Relaxed surfaces of CsMo20P16Sb8 (P-6m2)

Miller indices refer to the conventional cell with roughly a = 6.5 Å, c = 23.8 Å. A slab's termination, or an adsorbate's site, needn't be the most stable one. Unless it was free, the lattice is the bulk crystal's, which may come from another functional.

A (0001) slab (2 Cs, 40 Mo, 32 P and 16 Sb atoms), relaxed in r2SCAN+rVV10:
90
Lattice="6.4794 0 0 0 11.2226 0 0 0 39.9767" pbc="T T F"
Cs 3.24 9.336 8.472
Sb 0 1.883 11.584
Sb 3.24 1.874 11.588
Sb 1.62 4.67 11.58
Sb 4.86 4.67 11.58
Sb 0 7.479 11.592
Sb 3.24 7.46 11.639
Sb 1.612 10.298 11.642
Sb 4.867 10.298 11.642
Mo 0 0.012 13.669
Mo 3.24 0.014 13.678
Mo 1.621 2.808 13.667
Mo 4.858 2.808 13.667
Mo 0 5.608 13.664
Mo 3.24 5.6 13.668
Mo 1.612 8.41 13.675
Mo 4.867 8.41 13.675
P 0 1.879 15.212
P 3.24 1.879 15.215
P 1.617 4.675 15.21
P 4.862 4.675 15.21
P 0 7.474 15.215
P 3.24 7.477 15.213
P 1.62 10.288 15.214
P 4.859 10.288 15.214
Mo 0 0.004 16.82
Mo 3.24 0.003 16.823
Mo 1.619 2.809 16.823
Mo 4.86 2.809 16.823
Mo 0 5.608 16.822
Mo 3.24 5.608 16.822
Mo 1.62 8.415 16.822
Mo 4.86 8.415 16.822
P 0 1.872 18.402
P 3.24 1.872 18.403
P 1.62 4.676 18.403
P 4.859 4.676 18.403
P 0 7.481 18.399
P 3.24 7.48 18.398
P 1.62 10.288 18.396
P 4.86 10.288 18.396
Mo 0 0 19.987
Mo 3.24 -0.001 19.988
Mo 1.619 2.806 19.99
Mo 4.86 2.806 19.99
Mo 0 5.611 19.989
Mo 3.24 5.611 19.99
Mo 1.62 8.417 19.987
Mo 4.859 8.417 19.987
P 0 1.869 21.578
P 3.24 1.87 21.578
P 1.62 4.677 21.58
P 4.859 4.677 21.58
P 0 7.483 21.574
P 3.24 7.483 21.575
P 1.619 10.288 21.573
P 4.86 10.288 21.573
Mo 1.62 2.803 23.155
Mo 4.859 2.803 23.155
Mo 0 5.615 23.154
Mo 3.24 5.615 23.156
Mo 1.62 8.42 23.153
Mo 4.859 8.42 23.153
Mo 0 11.219 23.155
Mo 3.24 11.219 23.154
P 0 1.866 24.764
P 3.24 1.863 24.761
P 1.62 4.676 24.762
P 4.86 4.676 24.762
P 0 7.49 24.761
P 3.24 7.49 24.765
P 1.622 10.287 24.766
P 4.857 10.287 24.766
Mo 1.628 2.798 26.302
Mo 4.852 2.798 26.302
Mo 0 5.626 26.299
Mo 3.24 5.623 26.307
Mo 1.619 8.42 26.31
Mo 4.861 8.42 26.31
Mo 0 11.212 26.309
Mo 3.24 11.22 26.313
Sb 0 1.849 28.338
Sb 1.628 4.687 28.335
Sb 4.852 4.687 28.335
Sb 3.24 1.868 28.385
Sb 0 7.485 28.389
Sb 3.24 7.495 28.393
Sb 1.62 10.281 28.397
Sb 4.859 10.281 28.397
Cs 0 3.725 31.504

A (20-21) slab (4 Cs, 80 Mo, 64 P and 32 Sb atoms), relaxed in r2SCAN+rVV10 with the first 74 atoms held:
180
Lattice="6.4794 0 0 3.2397 47.5258 0 0 0 27.413" pbc="T T F"
Sb 6.479 14.645 11.665
Sb 3.24 14.671 11.673
Mo 1.62 23.1 11.728
Mo 4.859 23.1 11.728
Sb 4.864 38.435 11.666
Sb 8.095 38.435 11.666
Mo 3.24 46.863 11.729
Mo 6.479 46.863 11.729
Mo 3.24 2.483 12.103
Mo 6.479 2.481 12.103
P 3.24 18.248 12.092
P 6.479 18.252 12.094
Mo 4.859 26.244 12.102
Mo 8.099 26.244 12.102
P 4.858 42.011 12.094
P 8.101 42.011 12.094
Cs 3.24 34.927 12.193
Mo 3.24 5.615 12.475
Mo 6.479 5.612 12.468
P 3.24 21.412 12.47
P 6.479 21.414 12.47
Mo 4.865 29.374 12.478
Mo 8.093 29.374 12.478
P 4.86 45.175 12.47
P 8.099 45.175 12.47
P 1.62 0.805 12.845
P 4.859 0.805 12.845
P 3.24 24.567 12.845
P 6.479 24.566 12.845
P 1.618 3.969 13.222
P 4.861 3.969 13.222
P 3.24 27.732 13.219
P 6.479 27.728 13.221
Sb 1.624 7.546 13.644
Sb 4.855 7.546 13.644
Sb 6.479 31.335 13.65
Sb 3.24 31.308 13.651
Mo 3.24 16.491 13.768
Mo 6.479 16.496 13.762
Mo 4.865 40.258 13.772
Mo 8.093 40.258 13.772
Mo 3.24 19.623 14.141
Mo 6.479 19.625 14.141
Mo 4.859 43.388 14.141
Mo 8.099 43.388 14.141
Sb 1.624 14.341 14.452
Sb 4.855 14.341 14.452
Mo 3.24 22.769 14.515
Mo 6.479 22.769 14.515
Sb 3.24 38.103 14.459
Sb 6.479 38.076 14.451
Mo 4.859 46.532 14.514
Mo 8.1 46.532 14.514
Mo 1.62 2.15 14.888
Mo 4.86 2.15 14.888
P 1.618 17.916 14.88
P 4.861 17.916 14.88
Mo 3.24 25.915 14.889
Mo 6.479 25.913 14.889
P 3.24 41.68 14.878
P 6.479 41.684 14.88
Cs 6.479 10.832 14.979
Mo 1.626 5.28 15.264
Mo 4.854 5.28 15.264
P 1.62 21.081 15.256
P 4.859 21.081 15.256
Mo 3.24 29.047 15.261
Mo 6.479 29.044 15.254
P 3.24 44.844 15.256
P 6.479 44.845 15.256
P 3.24 0.472 15.631
P 6.479 0.473 15.631
P 4.859 24.236 15.631
P 8.1 24.236 15.631
Sb 1.614 14.822 8.577
Sb 4.865 14.822 8.577
Sb 3.24 38.541 8.603
Sb 6.479 38.547 8.632
Mo 3.24 17.014 8.675
Mo 6.479 17.016 8.671
Mo 4.853 40.762 8.684
Mo 8.106 40.762 8.684
Mo 3.24 20.23 8.841
Mo 6.479 20.229 8.841
Mo 4.861 43.998 8.845
Mo 8.098 43.998 8.845
Cs 3.24 11.304 9.088
Sb 6.479 8.144 9.249
P 1.621 18.587 9.191
P 4.859 18.587 9.191
Mo 3.24 23.4 9.213
Mo 6.479 23.399 9.212
P 3.24 42.35 9.161
P 6.479 42.339 9.191
Mo 4.859 47.183 9.222
Mo 8.1 47.183 9.222
Mo 1.652 2.85 9.6
Mo 4.827 2.85 9.6
P 1.62 21.752 9.646
P 4.86 21.752 9.646
Mo 3.24 26.561 9.602
Mo 6.479 26.563 9.604
P 3.24 45.526 9.647
P 6.479 45.53 9.644
P 3.24 1.163 10.049
P 6.479 1.19 9.999
P 4.86 24.897 10.028
P 8.098 24.897 10.028
Mo 1.462 6.09 10.215
Mo 5.017 6.09 10.215
Mo 3.24 29.718 10.219
Mo 6.479 29.712 10.208
P 3.24 4.489 10.325
P 4.857 28.068 10.339
P 8.102 28.068 10.339
P 6.479 4.288 10.424
Sb 4.872 31.867 10.607
Sb 8.086 31.867 10.607
Sb 3.24 8.081 10.861
Mo 1.615 16.793 10.946
Mo 4.864 16.793 10.946
Mo 3.24 40.564 10.941
Mo 6.479 40.559 10.963
Mo 1.621 19.95 11.334
Mo 4.859 19.95 11.334
Mo 3.24 43.714 11.33
Mo 6.479 43.715 11.332
P 3.24 3.624 15.915
P 6.479 3.63 15.912
P 4.861 27.392 15.918
P 8.098 27.392 15.918
Sb 3.24 7.309 16.546
Sb 6.479 7.264 16.54
Mo 1.627 16.248 16.509
Mo 4.852 16.248 16.509
Sb 4.856 31.029 16.533
Sb 8.103 31.029 16.533
Mo 3.24 40.008 16.509
Mo 6.479 40.009 16.505
Mo 1.62 19.32 16.864
Mo 4.859 19.32 16.864
Mo 3.24 43.083 16.863
Mo 6.479 43.085 16.864
Sb 3.24 14.064 17.139
Mo 1.618 22.448 17.238
Mo 4.861 22.448 17.238
Sb 4.856 37.887 17.234
Sb 8.103 37.887 17.234
Mo 3.24 46.21 17.238
Mo 6.479 46.211 17.24
Sb 6.479 14.125 17.258
Mo 3.24 1.814 17.581
Mo 6.479 1.814 17.582
Mo 4.859 25.577 17.584
Mo 8.1 25.577 17.584
P 3.24 17.604 17.698
P 6.479 17.598 17.695
Cs 6.479 34.354 17.742
P 4.861 41.366 17.698
P 8.098 41.366 17.698
Mo 3.24 4.869 17.914
Mo 6.479 4.862 17.924
Mo 4.856 28.627 17.93
Mo 8.102 28.627 17.93
P 6.479 20.748 18.07
P 3.24 20.753 18.072
P 4.859 44.512 18.073
P 8.1 44.512 18.073
P 1.62 0.149 18.435
P 4.86 0.149 18.435
P 3.24 23.91 18.438
P 6.479 23.914 18.437
P 1.623 3.294 18.774
P 4.857 3.294 18.774
P 3.24 27.05 18.782
P 6.479 27.053 18.78
Sb 1.626 6.748 19.173
Sb 4.854 6.748 19.173
Sb 3.24 30.533 19.166
Sb 6.479 30.495 19.204

A (10-11) slab (2 Cs, 40 Mo, 32 P and 16 Sb atoms), relaxed in r2SCAN+rVV10 with the first 38 atoms held:
90
Lattice="6.4794 0 0 3.2397 24.2547 0 0 0 28.8725" pbc="T T F"
P 4.861 16.796 12.184
P 8.098 16.796 12.184
Mo 3.24 21.658 12.378
Mo 6.479 21.658 12.378
Sb 3.24 6.012 12.502
Sb 6.479 5.985 12.501
P 4.859 19.897 12.92
P 8.1 19.897 12.92
Mo 3.24 0.483 13.111
Mo 6.479 0.486 13.111
Mo 4.854 14.862 13.649
Mo 8.105 14.862 13.649
P 4.859 22.988 13.655
P 8.1 22.988 13.655
Mo 3.24 3.552 13.833
Mo 6.479 3.554 13.841
Sb 3.24 12.617 14.073
Sb 6.479 12.642 14.084
P 1.621 1.833 14.393
P 4.858 1.833 14.393
Mo 4.86 17.929 14.375
Mo 8.099 17.929 14.375
P 6.479 16.147 14.911
P 3.24 16.151 14.913
Mo 4.86 21.009 15.107
Mo 8.099 21.009 15.107
Sb 1.616 5.338 15.223
Sb 4.864 5.338 15.223
P 3.24 19.249 15.65
P 6.479 19.247 15.65
Mo 4.86 24.089 15.84
Mo 8.099 24.089 15.84
Mo 3.24 14.215 16.369
Mo 6.479 14.21 16.374
P 3.24 22.337 16.384
P 6.479 22.338 16.385
Mo 1.614 2.9 16.572
Mo 4.865 2.9 16.572
Sb 3.24 13.745 8.297
Sb 6.479 13.74 8.306
Mo 4.862 15.928 8.659
Mo 8.097 15.928 8.659
Mo 4.858 19.119 9.176
Mo 8.1 19.119 9.176
P 3.24 17.44 9.335
P 6.479 17.447 9.323
Mo 4.86 22.226 9.905
Mo 8.098 22.226 9.905
P 3.24 20.541 10.153
P 6.479 20.54 10.153
Mo 1.618 1.051 10.654
Mo 4.861 1.051 10.654
Mo 3.24 15.475 10.89
Mo 6.479 15.482 10.881
P 3.24 23.614 10.891
P 6.479 23.616 10.89
Sb 4.857 13.282 11.263
Sb 8.102 13.282 11.263
Mo 1.628 4.056 11.544
Mo 4.851 4.056 11.544
Cs 6.479 9.684 11.502
P 3.24 2.435 11.57
P 6.479 2.446 11.573
Mo 3.24 18.568 11.624
Mo 6.479 18.569 11.623
Cs 3.24 8.512 16.762
Sb 1.617 12.044 16.874
Sb 4.863 12.044 16.874
P 3.24 1.186 17.03
P 6.479 1.181 17.031
Mo 3.24 17.291 17.04
Mo 6.479 17.289 17.039
P 4.858 15.479 17.671
P 8.1 15.479 17.671
Mo 3.24 20.367 17.776
Mo 6.479 20.367 17.775
Sb 3.24 4.73 18.079
Sb 6.479 4.756 18.086
P 4.86 18.582 18.406
P 8.099 18.582 18.406
Mo 3.24 23.441 18.481
Mo 6.479 23.441 18.481
P 4.86 21.685 19.135
P 8.099 21.685 19.135
Mo 3.24 2.177 19.167
Mo 6.479 2.178 19.165
P 1.619 0.518 19.833
P 4.86 0.518 19.833
Sb 1.617 3.912 20.623
Sb 4.862 3.912 20.623

A (0001) slab (1 Cs, 20 Mo, 16 P and 8 Sb atoms), relaxed in r2SCAN+rVV10 with the first 28 atoms held:
45
Lattice="6.4794 0 0 -3.2397 5.6113 0 0 0 36.5824" pbc="T T F"
Mo 0 0 13.666
Mo 3.24 0.007 13.67
Mo 1.626 2.802 13.67
Mo 4.854 2.802 13.67
P 0 1.872 15.213
P 3.24 1.87 15.217
P -1.618 4.675 15.213
P 1.618 4.675 15.213
Mo 0 0 16.82
Mo 3.24 0 16.823
Mo -1.62 2.806 16.823
Mo 1.62 2.806 16.823
P 0 1.87 18.4
P 3.24 1.87 18.401
P -1.62 4.676 18.4
P 1.62 4.676 18.4
Mo 0 0 19.988
Mo 3.24 -0.001 19.988
Mo -1.619 2.806 19.988
Mo 1.619 2.806 19.988
P 0 1.87 21.577
P 3.24 1.87 21.576
P -1.62 4.676 21.577
P 1.62 4.676 21.577
Mo 0 0 23.156
Mo 3.24 0 23.154
Mo -1.62 2.806 23.154
Mo 1.62 2.806 23.154
Cs 0 3.741 8.455
Sb 0 1.862 11.635
Sb 3.24 1.87 11.595
Sb -1.627 4.68 11.635
Sb 1.627 4.68 11.635
P 0 1.871 24.772
P 3.24 1.87 24.771
P -1.62 4.676 24.772
P 1.62 4.676 24.772
Mo 0 0 26.31
Mo 3.24 0 26.309
Mo -1.62 2.806 26.309
Mo 1.62 2.806 26.309
Sb 0 1.87 28.412
Sb 3.24 1.87 28.413
Sb -1.62 4.676 28.412
Sb 1.62 4.676 28.412

A (10-10) slab (2 Cs, 40 Mo, 32 P and 16 Sb atoms), relaxed in r2SCAN+rVV10 with the first 44 atoms held:
90
Lattice="6.4794 0 0 0 23.5967 0 0 0 25.7435" pbc="T T F"
Mo 1.62 0 11.002
Mo 4.859 0 11.002
Mo 1.62 3.166 11.002
Mo 4.859 3.166 11.002
Mo 1.614 6.318 11.006
Mo 4.865 6.318 11.006
Mo 1.614 17.279 11.006
Mo 4.865 17.279 11.006
Mo 1.62 20.431 11.002
Mo 4.859 20.431 11.002
P 0 1.587 11.938
P 3.24 1.589 11.938
P 0 4.771 11.938
P 3.24 4.776 11.936
Sb 0 8.404 11.938
Sb 3.24 8.377 11.942
Sb 0 15.193 11.938
Sb 3.24 15.22 11.942
P 0 18.825 11.938
P 3.24 18.821 11.936
P 0 22.009 11.938
P 3.24 22.008 11.938
Mo 0 0 13.809
Mo 3.24 0 13.808
Mo 0 3.166 13.808
Mo 3.24 3.168 13.808
Mo 0 6.318 13.801
Mo 3.24 6.322 13.808
Mo 0 17.279 13.801
Mo 3.24 17.274 13.808
Mo 0 20.431 13.808
Mo 3.24 20.429 13.808
P 1.62 1.589 14.743
P 4.859 1.589 14.743
P 1.618 4.776 14.744
P 4.861 4.776 14.744
Sb 1.624 8.377 14.741
Sb 4.855 8.377 14.741
Sb 1.624 15.22 14.741
Sb 4.855 15.22 14.741
P 1.618 18.821 14.744
P 4.861 18.821 14.744
P 1.62 22.008 14.743
P 4.859 22.008 14.743
Mo 0 0 8.47
Mo 3.24 0 8.472
Mo 0 3.189 8.481
Mo 3.24 3.188 8.481
Mo 0 20.407 8.481
Mo 3.24 20.409 8.481
Mo 0 6.396 8.719
Mo 3.24 6.399 8.722
Mo 0 17.201 8.719
Mo 3.24 17.198 8.722
Sb 1.613 8.586 8.86
Sb 4.867 8.586 8.86
Sb 1.613 15.011 8.86
Sb 4.867 15.011 8.86
P 1.621 4.773 9.035
P 4.858 4.773 9.035
P 1.621 18.824 9.035
P 4.858 18.824 9.035
P 1.619 1.585 9.102
P 4.86 1.585 9.102
P 1.619 22.011 9.102
P 4.86 22.011 9.102
Cs 3.24 11.798 10.328
Cs 0 11.798 16.052
Mo 1.62 3.147 16.549
Mo 4.86 3.147 16.549
Mo 1.62 20.45 16.549
Mo 4.86 20.45 16.549
Mo 1.616 0 16.551
Mo 4.863 0 16.551
Mo 1.632 6.244 16.561
Mo 4.847 6.244 16.561
Mo 1.632 17.353 16.561
Mo 4.847 17.353 16.561
Sb 3.24 8.345 17.428
Sb 3.24 15.252 17.428
P 0 1.589 17.579
P 3.24 1.579 17.582
P 3.24 4.748 17.577
P 0 4.76 17.573
Sb 0 8.206 17.645
Sb 0 15.391 17.645
P 0 18.836 17.573
P 3.24 18.849 17.577
P 0 22.008 17.579
P 3.24 22.018 17.582

A (10-12) slab (3 Cs, 60 Mo, 48 P and 24 Sb atoms), relaxed in r2SCAN+rVV10 with the first 59 atoms held:
135
Lattice="6.4794 0 0 0 26.1295 0 0 0 31.1863" pbc="T T F"
P 0 21.136 12.481
P 3.24 21.137 12.482
Sb 1.616 2.344 12.862
Sb 4.864 2.344 12.862
Sb 0 9.726 13.273
Sb 3.24 9.703 13.257
Mo 1.626 11.987 13.312
Mo 4.854 11.987 13.312
Mo 0 18.899 13.489
Mo 3.24 18.899 13.489
P 1.62 17.063 13.651
P 4.859 17.063 13.651
Mo 1.614 25.808 13.672
Mo 4.865 25.808 13.672
P 0 24.012 13.849
P 3.24 24.016 13.849
Mo 1.62 14.836 14.663
Mo 4.86 14.836 14.663
P 0 12.981 14.814
P 3.24 12.984 14.818
Mo 0 21.758 14.849
Mo 3.24 21.76 14.849
P 1.62 19.932 15.015
P 4.859 19.932 15.015
Cs 3.24 5.031 15.178
Sb 3.24 1.136 15.402
Sb 0 1.163 15.409
Sb 1.616 8.524 15.801
Sb 4.864 8.524 15.801
Mo 0 10.78 15.841
Mo 3.24 10.787 15.836
Mo 1.619 17.694 16.022
Mo 4.86 17.694 16.022
P 0 15.858 16.185
P 3.24 15.859 16.185
Mo 0 24.608 16.196
Mo 3.24 24.609 16.204
P 1.618 22.81 16.385
P 4.861 22.81 16.385
Mo 0 13.629 17.195
Mo 3.24 13.63 17.197
P 1.621 11.775 17.35
P 4.858 11.775 17.35
Mo 1.62 20.553 17.382
Mo 4.86 20.553 17.382
P 0 18.727 17.55
P 3.24 18.726 17.549
Sb 1.624 26.064 17.929
Sb 4.855 26.064 17.929
Sb 0 7.293 18.325
Sb 3.24 7.316 18.341
Mo 1.614 9.577 18.379
Mo 4.865 9.577 18.379
Mo 0 16.489 18.556
Mo 3.24 16.489 18.557
P 1.62 14.653 18.718
P 4.86 14.653 18.718
Mo 1.626 23.398 18.739
Mo 4.854 23.398 18.739
Sb 0 12.102 7.85
Sb 3.24 12.112 7.833
P 1.619 19.332 8.537
P 4.86 19.332 8.537
Mo 1.618 14.17 8.642
Mo 4.861 14.17 8.642
Mo 0 21.137 8.675
Mo 3.24 21.136 8.676
P 3.24 0.119 8.755
P 0 0.286 8.838
Sb 3.24 4.198 8.953
Mo 1.785 1.931 9.316
Mo 4.695 1.931 9.316
Cs 0 7.495 9.621
P 0 15.511 9.65
P 3.24 15.508 9.65
Mo 1.62 17.22 9.734
Mo 4.859 17.22 9.734
P 1.616 22.371 9.878
P 4.864 22.371 9.878
Mo 0 24.113 9.906
Mo 3.24 24.09 9.957
Sb 0 3.752 10.385
Sb 1.624 10.977 10.657
Sb 4.856 10.977 10.657
Mo 0 13.222 10.701
Mo 3.24 13.215 10.702
Mo 1.622 20.121 10.922
Mo 4.857 20.121 10.922
Mo 3.24 0.791 11.144
P 0 18.283 11.145
P 3.24 18.284 11.145
Mo 0 0.83 11.246
P 1.596 25.152 11.357
P 4.884 25.152 11.357
Mo 0 16.048 12.121
Mo 3.24 16.048 12.12
P 1.62 14.193 12.277
P 4.859 14.193 12.277
Mo 1.617 22.942 12.316
Mo 4.862 22.942 12.316
P 0 21.61 18.853
P 3.24 21.605 18.855
Cs 0 3.097 19.422
Mo 1.621 12.476 19.703
Mo 4.858 12.476 19.703
P 0 10.666 19.795
P 3.24 10.661 19.792
Mo 0 19.376 19.877
Mo 3.24 19.375 19.877
P 1.62 17.559 20.023
P 4.86 17.559 20.023
Sb 0 24.921 20.546
Sb 3.24 24.923 20.562
Mo 0 8.499 20.852
Mo 3.24 8.497 20.857
Sb 1.624 6.29 20.965
Sb 4.855 6.29 20.965
Mo 1.62 15.344 21.055
Mo 4.86 15.344 21.055
Mo 0 22.201 21.164
Mo 3.24 22.194 21.167
P 0 13.521 21.344
P 3.24 13.521 21.345
P 1.618 20.434 21.524
P 4.862 20.434 21.524
Mo 3.24 11.274 22.05
Mo 0 11.275 22.051
Mo 1.619 18.179 22.248
Mo 4.86 18.179 22.248
P 1.619 9.608 22.31
P 4.86 9.608 22.31
P 0 16.512 22.573
P 3.24 16.515 22.571
Sb 1.621 23.536 22.958
Sb 4.858 23.536 22.958

A (10-12) slab (3 Cs, 60 Mo, 48 P and 24 Sb atoms), relaxed in r2SCAN+rVV10 with the first 98 atoms held:
135
Lattice="6.4794 0 0 0 26.1295 0 0 0 36.2537" pbc="T T F"
P 0 21.136 12.481
P 3.24 21.137 12.482
Sb 0 9.726 13.273
Sb 3.24 9.703 13.257
Mo 1.626 11.987 13.312
Mo 4.854 11.987 13.312
Mo 0 18.899 13.489
Mo 3.24 18.899 13.489
P 1.62 17.063 13.651
P 4.859 17.063 13.651
Mo 1.614 25.808 13.672
Mo 4.865 25.808 13.672
P 0 24.012 13.849
P 3.24 24.016 13.849
Mo 1.62 14.836 14.663
Mo 4.86 14.836 14.663
P 0 12.981 14.814
P 3.24 12.984 14.818
Mo 0 21.758 14.849
Mo 3.24 21.76 14.849
P 1.62 19.932 15.015
P 4.859 19.932 15.015
Cs 3.24 5.031 15.178
Sb 3.24 1.136 15.402
Sb 0 1.163 15.409
Sb 1.616 8.524 15.801
Sb 4.864 8.524 15.801
Mo 0 10.78 15.841
Mo 3.24 10.787 15.836
Mo 1.619 17.694 16.022
Mo 4.86 17.694 16.022
P 0 15.858 16.185
P 3.24 15.859 16.185
Mo 0 24.608 16.196
Mo 3.24 24.609 16.204
P 1.618 22.81 16.385
P 4.861 22.81 16.385
Mo 0 13.629 17.195
Mo 3.24 13.63 17.197
P 1.621 11.775 17.35
P 4.858 11.775 17.35
Mo 1.62 20.553 17.382
Mo 4.86 20.553 17.382
P 0 18.727 17.55
P 3.24 18.726 17.549
Sb 1.624 26.064 17.929
Sb 4.855 26.064 17.929
Sb 0 7.293 18.325
Sb 3.24 7.316 18.341
Mo 1.614 9.577 18.379
Mo 4.865 9.577 18.379
Mo 0 16.489 18.556
Mo 3.24 16.489 18.557
P 1.62 14.653 18.718
P 4.86 14.653 18.718
Mo 1.626 23.398 18.739
Mo 4.854 23.398 18.739
P 0 21.606 18.916
P 3.24 21.602 18.916
Mo 1.62 12.425 19.73
Mo 4.859 12.425 19.73
P 0 10.574 19.885
P 3.24 10.571 19.882
Mo 3.24 19.348 19.916
Mo 0 19.35 19.917
P 1.62 17.522 20.083
P 4.86 17.522 20.083
Cs 0 2.621 20.245
Sb 0 24.856 20.469
Sb 3.24 24.882 20.476
Sb 1.624 6.114 20.868
Sb 4.855 6.114 20.868
Mo 0 8.377 20.904
Mo 3.24 8.37 20.908
Mo 1.62 15.284 21.089
Mo 4.859 15.284 21.089
P 0 13.449 21.253
P 3.24 13.448 21.252
Mo 0 22.199 21.271
Mo 3.24 22.198 21.263
P 1.621 20.4 21.452
P 4.858 20.4 21.452
Mo 0 11.22 22.264
Mo 3.24 11.219 22.263
P 1.618 9.365 22.418
P 4.861 9.365 22.418
Mo 1.62 18.143 22.449
Mo 4.859 18.143 22.449
P 0 16.316 22.616
P 3.24 16.317 22.617
Sb 1.616 23.654 22.996
Sb 4.864 23.654 22.996
Mo 0 14.079 23.624
Mo 3.24 14.079 23.623
P 1.62 12.243 23.785
P 4.859 12.243 23.785
Mo 1.614 20.988 23.806
Mo 4.865 20.988 23.806
Sb 0 13.434 6.422
Cs 0 9.883 7.362
Sb 3.24 12.105 7.979
Mo 1.439 14.06 8.599
Mo 5.04 14.06 8.599
P 3.24 15.295 9.607
P 0 15.445 9.804
Mo 1.661 17.086 9.811
Mo 4.818 17.086 9.811
Sb 1.592 11.005 10.595
Sb 4.887 11.005 10.595
Mo 3.24 13.189 10.823
Mo 0 13.254 10.772
P 0 18.259 11.044
P 3.24 18.275 11.097
Mo 1.618 19.982 11.206
Mo 4.862 19.982 11.206
Mo 3.24 16.054 12.107
Mo 0 16.04 12.151
P 1.634 14.185 12.308
P 4.845 14.185 12.308
Mo 1.621 22.848 12.557
Mo 4.859 22.848 12.557
P 0 19.207 23.9
P 3.24 19.212 23.899
Mo 0 16.949 24.908
Mo 3.24 16.95 24.908
P 1.62 15.109 25.213
P 4.859 15.109 25.213
Sb 3.24 22.495 25.646
Sb 0 22.498 25.655
Mo 0 19.732 26.191
Mo 3.24 19.734 26.191
P 1.62 17.975 26.503
P 4.859 17.975 26.503
Sb 1.62 21.149 27.949
Sb 4.86 21.149 27.949

A (10-11) slab (2 Cs, 40 Mo, 32 P and 16 Sb atoms), relaxed in r2SCAN+rVV10 with the first 33 atoms held:
90
Lattice="6.4794 0 0 3.2397 24.2547 0 0 0 27.1076" pbc="T T F"
Mo 1.614 5.497 11.652
Mo 4.865 5.497 11.652
Sb 4.864 14.591 11.886
Sb 8.095 14.591 11.886
Cs 3.24 11.046 12.007
P 3.24 3.781 12.2
P 6.479 3.777 12.201
Mo 3.24 19.877 12.184
Mo 6.479 19.875 12.183
P 4.858 18.094 12.722
P 8.101 18.094 12.722
Mo 3.24 22.956 12.917
Mo 6.479 22.957 12.916
Sb 3.24 7.283 13.039
Sb 6.479 7.311 13.041
P 4.86 21.195 13.459
P 8.099 21.195 13.459
Mo 3.24 1.784 13.649
Mo 6.479 1.782 13.649
P 1.62 0.031 14.194
P 4.859 0.031 14.194
Mo 4.865 16.16 14.188
Mo 8.093 16.16 14.188
Mo 6.479 4.85 14.371
Mo 3.24 4.853 14.379
Sb 3.24 13.94 14.622
Sb 6.479 13.915 14.611
P 1.618 3.131 14.932
P 4.861 3.131 14.932
Mo 4.859 19.228 14.913
Mo 8.099 19.228 14.913
P 3.24 17.445 15.449
P 6.479 17.449 15.452
Mo 3.24 2.909 8.467
Mo 6.479 2.91 8.467
P 1.619 1.126 8.749
P 4.86 1.126 8.749
Sb 3.24 15.048 8.884
Sb 6.479 15.053 8.881
Mo 4.856 17.247 9.202
Mo 8.102 17.247 9.202
P 1.621 4.327 9.375
P 4.859 4.327 9.375
Mo 3.24 5.984 9.409
Mo 6.479 5.985 9.405
Mo 4.861 20.437 9.735
Mo 8.098 20.437 9.735
P 3.24 18.762 9.874
P 6.479 18.755 9.885
Sb 1.614 8.096 10.018
Sb 4.865 8.096 10.018
Mo 4.859 23.569 10.361
Mo 8.1 23.569 10.361
P 3.24 21.872 10.698
P 6.479 21.873 10.697
Mo 1.619 2.407 10.92
Mo 4.86 2.407 10.92
Mo 3.24 16.786 11.424
Mo 6.479 16.78 11.433
P 3.24 0.671 11.497
P 6.479 0.671 11.497
Mo 4.86 22.331 15.633
Mo 8.099 22.331 15.633
Sb 1.625 6.665 15.868
Sb 4.854 6.665 15.868
P 3.24 20.572 16.121
P 6.479 20.572 16.121
Mo 1.621 1.163 16.352
Mo 4.858 1.163 16.352
Mo 3.24 15.577 16.869
Mo 6.479 15.577 16.866
Mo 1.623 4.147 17.043
Mo 4.857 4.147 17.043
P 3.24 23.693 17.025
P 6.479 23.691 17.026
Cs 6.479 9.866 17.285
Sb 4.854 13.401 17.361
Sb 8.104 13.401 17.361
Mo 3.24 18.603 17.561
Mo 6.479 18.604 17.562
P 3.24 2.474 17.724
P 6.479 2.475 17.723
P 4.861 16.835 18.173
P 8.098 16.835 18.173
Mo 3.24 21.631 18.177
Mo 6.479 21.63 18.178
Sb 3.24 5.923 18.447
Sb 6.479 5.89 18.472
P 4.859 20.073 18.797
P 8.1 20.073 18.797
